Relaxed structures from a DFT study of gaseous RuI2(CO)2; name: dicarbonyldiiodoruthenium

They can include metastable forms and fragments. An ion may have rearranged or come apart. Learned potentials proposed many of the starting structures.

The neutral form of RuI2(CO)2 (2 C, 2 I, 2 O and 1 Ru atoms, singlet), relaxed in ωB97X-D3(BJ):
7
pbc="F F F"
Ru 0.665 0.023 -0.494
I 0.857 -2.426 -1.212
I 1.302 2.5 -0.382
C 0.368 -0.25 1.274
O 0.174 -0.421 2.38
C -1.123 0.225 -0.717
O -2.244 0.349 -0.849

The cation of RuI2(CO)2 (2 C, 2 I, 2 O and 1 Ru atoms, charge +1, doublet), relaxed in ωB97X-D3(BJ):
7
pbc="F F F"
Ru 0.707 0.03 -0.535
I 0.813 -2.381 -1.179
I 1.226 2.468 -0.363
C 0.415 -0.251 1.277
O 0.212 -0.419 2.37
C -1.129 0.221 -0.736
O -2.244 0.332 -0.834

The anion of RuI2(CO)2 (2 C, 2 I, 2 O and 1 Ru atoms, charge -1, doublet), relaxed in ωB97X-D3(BJ):
7
pbc="F F F"
Ru 0.374 -0.016 -0.222
I 1.111 -1.225 -2.509
I 2.812 1.041 0.194
C -0.145 0.814 1.351
O -0.489 1.317 2.324
C -1.308 -0.745 -0.494
O -2.356 -1.188 -0.643
